Relaxed surfaces of GeZr3O8 (Fmm2)

Miller indices refer to the conventional cell with roughly a = 14.2 Å, b = 7.1 Å, c = 10.5 Å. A slab's termination, or an adsorbate's site, needn't be the most stable one. Unless it was free, the lattice is the bulk crystal's, which may come from another functional.

A (001) slab (4 Ge, 32 O and 12 Zr atoms), relaxed in r2SCAN with the first 16 atoms held:
48
Lattice="7.1795 0 0 -3.5898 6.989 0 0 0 24.8205" pbc="T T F"
Zr -1.795 3.494 11.014
Zr 1.795 3.494 11.014
Zr 1.74 0 11.072
Zr 5.44 0 11.072
O 1.463 1.783 11.991
O 5.717 1.783 11.991
O -2.127 5.206 11.991
O 2.127 5.206 11.991
O 3.59 0 12.839
O 3.59 3.133 12.829
O 0 3.856 12.829
O 0 0 12.873
Zr 0 1.862 13.671
Zr 3.59 5.127 13.671
Ge 3.59 1.616 13.829
Ge 0 5.373 13.829
O 0 0 7.506
O 3.59 0 7.533
O 0 3.244 7.568
O 3.59 3.745 7.568
Ge 0 1.618 8.358
Zr 3.59 1.836 8.417
Zr 0 5.153 8.417
Ge 3.59 5.371 8.358
O 1.605 1.763 9.191
O 5.575 1.763 9.191
O -1.985 5.226 9.191
O 1.985 5.226 9.191
O 0 0 10.143
O 3.59 0 10.134
O 3.59 3.042 10.185
O 0 3.947 10.185
O 1.983 1.749 14.596
O 5.196 1.749 14.596
O -1.606 5.24 14.596
O 1.606 5.24 14.596
O 0 0 15.456
O 3.59 0 15.508
O 0 3.167 15.495
O 3.59 3.822 15.495
Zr 1.802 0 16.38
Zr 5.377 0 16.38
Zr -1.795 3.494 16.355
Zr 1.795 3.494 16.355
O 1.86 1.756 17.335
O 5.319 1.756 17.335
O -1.729 5.233 17.335
O 1.729 5.233 17.335

A (110) slab (8 Ge, 64 O and 24 Zr atoms), relaxed in r2SCAN with the first 42 atoms held:
96
Lattice="7.857 0 0 0 10.6587 0 0 0 29.0415" pbc="T T F"
O 0.918 3.601 11.847
O 0.841 0.9 11.962
Zr 4.561 10.61 12.074
Ge 4.78 5.438 12.186
O 0.663 6.23 12.308
O 0.614 8.93 12.438
O 6.217 1.759 12.924
Zr 2.288 2.623 12.924
O 6.217 4.448 12.924
O 6.217 7.015 12.924
Zr 2.288 7.952 12.924
O 6.217 9.812 12.924
O 3.962 8.93 13.411
O 3.913 6.23 13.54
Ge 7.654 5.438 13.662
Zr 0.016 10.61 13.775
O 3.735 0.9 13.886
O 3.659 3.601 14.001
O 1.12 1.74 14.342
O 1.146 4.439 14.355
Zr 5.422 8.011 14.472
Zr 5.372 2.681 14.57
O 1.817 7.069 14.7
O 1.79 9.768 14.686
O 7.135 8.93 15.04
O 7.058 6.23 15.155
Zr 2.921 5.281 15.267
Ge 3.14 0.109 15.379
O 6.88 0.9 15.502
O 6.831 3.601 15.631
O 4.577 1.686 16.117
Zr 0.648 2.623 16.117
O 4.577 4.483 16.117
O 4.577 7.088 16.117
Zr 0.648 7.952 16.117
O 4.577 9.777 16.117
O 2.322 3.601 16.604
O 2.273 0.9 16.733
Ge 6.014 0.109 16.855
Zr 6.233 5.281 16.968
O 2.095 6.23 17.08
O 2.019 8.93 17.195
O 6.676 4.751 7.527
O 6.833 1.382 7.858
Zr 7.639 3.204 8.275
O 5.229 9.649 8.408
O 4.199 3.573 8.54
O 4.116 6.83 8.534
Zr 5.28 5.194 8.858
Ge 6.433 0.101 8.987
O 2.664 0.698 9.045
O 1.54 4.155 9.036
Zr 3.909 8.526 9.494
Zr 2.921 2.623 9.624
O 0.034 9.855 9.705
O 0.684 1.894 9.781
O 6.57 3.693 9.879
O 0.212 6.849 9.871
Ge 1.428 0.203 10.317
O 5.853 0.878 10.49
Zr 1.568 5.585 10.578
O 5.593 6.086 10.746
O 5.255 8.813 10.862
O 2.794 7.165 11.026
O 2.782 9.783 11.019
Zr 7.181 2.444 11.343
O 3.479 4.493 11.312
Zr 7.067 7.886 11.284
O 3.435 1.793 11.455
O 7.358 7.122 17.587
Zr 3.612 7.773 17.699
O 7.314 9.822 17.73
Zr 3.727 2.557 17.758
O 0.143 1.836 18.016
O 0.155 4.454 18.023
O 5.538 3.483 18.179
O 5.2 0.757 18.295
Zr 1.368 0.256 18.464
O 4.941 6.207 18.552
Ge 1.509 5.533 18.725
O 2.725 1.52 19.171
O 4.224 9.022 19.162
O 2.903 4.526 19.336
O 2.253 7.224 19.26
Zr 0.016 7.952 19.418
Zr 6.884 3.197 19.547
O 0.273 6.027 19.996
O 1.397 9.484 20.005
Ge 4.36 5.431 20.055
Zr 5.514 10.524 20.183
O 6.677 1.501 20.508
O 6.594 8.903 20.501
O 5.564 4.319 20.634
Zr 3.155 8.533 20.767
O 3.96 6.712 21.184
O 4.118 10.08 21.514

A (012) slab (10 Ge, 80 O and 30 Zr atoms), relaxed in r2SCAN with the first 48 atoms held:
120
Lattice="11.3487 0 0 2.7406 11.0129 0 0 0 26.2928" pbc="T T F"
Zr 0.158 0.124 11.405
Zr 9.293 2.828 11.391
Zr 4.989 8.335 11.391
Zr 7.133 5.576 11.471
O 5.565 4.35 11.709
O 7.984 1.308 11.752
O 2.105 1.645 11.814
O 11.058 4.668 11.779
O 9.133 7.139 11.787
O 3.197 7.432 11.752
O 7.2 9.604 11.779
O 12.644 9.883 11.767
O 5.273 1.878 12.031
O 11.016 2.003 11.978
O 3.096 4.663 12.031
O 4.604 10.206 11.978
O 12.071 7.192 12.264
O 9.894 9.977 12.264
O 8.488 4.371 12.374
O 6.292 7.181 12.374
Zr 3.626 0.472 12.455
Zr 1.333 3.405 12.455
Ge 10.593 6.23 12.582
Ge 8.604 8.775 12.582
Zr 7.022 1.053 13.531
Zr 4.932 3.855 13.545
Zr 2.718 6.56 13.531
Zr 11.907 9.307 13.61
O 10.339 8.082 13.848
O 5.23 0.15 13.891
O 9.233 2.322 13.919
O 3.329 2.602 13.907
O 1.409 5.039 13.891
O 4.483 8.399 13.919
O 13.907 10.87 13.926
O 6.879 5.377 13.954
O 6.637 2.925 14.118
O 4.441 5.735 14.118
O 10.046 5.609 14.171
O 7.869 8.394 14.171
O 11.927 2.695 14.403
O 5.496 10.923 14.403
O 13.262 8.103 14.514
O 11.065 10.913 14.514
Zr 8.4 4.203 14.595
Zr 6.107 7.136 14.595
Ge 10.637 1.494 14.721
Ge 4.018 9.961 14.721
O 9.197 2.438 7.506
O 6.749 5.275 7.465
O 4.587 8.336 7.506
O 13.985 10.931 7.487
O 9.784 5.578 7.851
O 7.776 8.147 7.851
Ge 10.555 1.473 8.218
O 11.86 2.74 8.216
Zr 8.32 4.189 8.185
Zr 6.074 7.062 8.185
Ge 3.978 9.887 8.218
O 5.523 10.847 8.216
Zr 9.325 7.289 8.949
Zr 11.557 4.679 9.358
O 11.784 9.211 9.445
Zr 7.331 10.085 9.358
O 6.226 0.852 9.6
Zr 2.35 1.837 9.552
O 2.33 5.836 9.6
O 7.86 6.143 9.647
O 0.841 0.657 9.683
O 4.219 3.298 9.704
O 9.77 3.878 9.743
O 11.225 6.681 9.702
O 6.123 8.545 9.743
O 9.194 9.28 9.702
O 9.644 1.018 9.777
O 3.317 9.113 9.777
O 7.235 3.419 9.989
O 5.065 6.195 9.989
O 3.779 0.622 10.348
O 1.517 3.517 10.348
Zr 12.928 7.836 10.329
Zr 10.726 10.653 10.329
Ge 5.778 2.441 10.39
Ge 3.764 5.017 10.39
Zr 2.527 1.975 15.682
O 4.565 3.568 15.738
Zr 11.872 4.688 15.734
Zr 9.791 7.653 15.721
Zr 7.416 10.388 15.734
O 0.95 0.742 16.046
O 11.463 8.96 15.961
O 6.361 1.171 16.151
O 10.047 3.865 16.165
O 2.672 5.89 16.151
O 6.177 8.817 16.165
O 9.809 1.13 16.254
O 8.212 6.419 16.282
O 3.465 9.246 16.254
O 7.429 3.722 16.47
O 5.406 6.31 16.47
O 11.435 6.542 16.519
O 9.109 9.516 16.519
O 3.847 0.91 16.698
Ge 5.939 2.801 16.676
O 1.812 3.513 16.698
Ge 4.152 5.087 16.676
Zr 13.162 7.976 16.745
Zr 10.918 10.846 16.745
Zr 0.147 0.115 17.85
Zr 9.325 2.798 17.886
O 5.292 4.137 17.931
Zr 7.186 5.617 17.86
Zr 4.967 8.374 17.886
O 12.65 9.888 17.851
O 8.076 1.28 18.149
O 3.192 7.528 18.149
O 10.908 1.855 18.631
O 4.434 10.137 18.631
O 8.522 4.469 18.751
O 6.395 7.191 18.751

A (113) slab (8 Ge, 64 O and 24 Zr atoms), relaxed in r2SCAN with the first 38 atoms held:
96
Lattice="7.857 0 0 -2.9366 10.9622 0 0 0 28.4674" pbc="T T F"
Ge 3.077 4.789 11.829
O 3.944 6.357 11.862
O -1.817 7.779 12.032
Zr -0.648 9.447 12.115
O 0 2.179 12.187
O -2.019 10.864 12.445
Zr 6.201 3.31 12.471
O -0.663 5.281 12.461
O 1.64 6.201 12.848
O 3.43 0.618 13.006
Zr 2.435 8.037 12.966
O 2.481 3.869 13.246
Zr 1.656 1.824 13.298
O 0.722 8.981 13.493
Zr 5.569 6.656 13.667
O 3.28 10.334 13.71
O 5.097 4.675 13.758
Ge 4.78 0.498 14.216
O 5.376 2.188 14.182
O 3.895 7.557 14.285
O -1.79 9.079 14.397
O 0 3.446 14.464
Zr 0.845 5.332 14.47
O -0.614 6.707 14.758
Ge 4.717 10.171 14.934
O 0.663 0.776 14.967
O 2.76 2.198 15.137
Zr 3.928 3.866 15.219
O 1.64 7.561 15.292
O 2.558 5.283 15.55
Zr -0.016 8.692 15.576
O 0.977 10.662 15.566
O 6.217 0.62 15.953
Zr 7.012 2.456 16.07
O 5.071 6 16.11
Zr 3.296 7.205 16.403
O 4.122 9.251 16.351
O 5.299 3.4 16.597
O -2.671 10.521 7.589
O 0.161 9.301 8.11
O -0.512 2.403 8.178
Ge 7 0.689 8.354
Ge -1.224 10.246 8.644
O 4.445 2.642 8.805
O 5.463 0.026 8.932
O 2.238 0.949 8.969
O 3.39 8.162 8.967
O 4.37 5.765 9.102
Zr 5.489 4.224 9.225
Zr 1.701 9.019 9.406
O -1.086 6.115 9.848
O -0.087 0.706 9.998
O -1.824 9.251 10.007
Zr 0.74 2.576 10.067
Zr 4.857 7.422 10.146
Zr 3.906 1.365 10.224
O -0.914 3.608 10.491
O 1.59 4.77 10.664
O 0.695 10.286 10.729
O 0.904 7.683 10.956
Ge 0.22 6.012 11.056
O 2.334 2.196 11.231
O 4.482 3.844 11.19
O 3.311 9.052 11.384
O 5.532 1.383 11.585
Zr 4.001 10.932 11.629
O -0.116 4.701 16.673
Zr 2.399 1.032 16.844
O -1.055 9.989 16.867
Ge -1.346 5.84 17.115
O 0.683 1.96 17.323
O -0.617 7.446 17.389
Zr 2.681 10.649 17.591
O 2.818 3.336 17.678
O 1.823 8.786 17.667
O 4.027 0.994 18.065
O 6.301 1.787 18.117
O 2.547 6.113 18.113
O 4.666 7.663 18.437
Zr 4.692 2.98 18.597
O 5.768 5.056 18.619
Zr -1.916 9.291 18.558
Ge 1.927 4.465 18.82
O 4.129 10.434 18.996
O 1.624 0.333 19.064
Zr 0.077 1.491 19.236
Zr 1.053 7.656 19.173
O 0.551 5.678 19.474
O 0.814 3.324 19.762
O -0.534 8.645 19.814
O 3.398 4.421 19.891
Zr 4.06 6.416 19.869
O 5.962 2.939 20.315
Zr -1.027 4.701 20.348
O 2.541 7.515 20.489
O 5.6 5.989 21.13
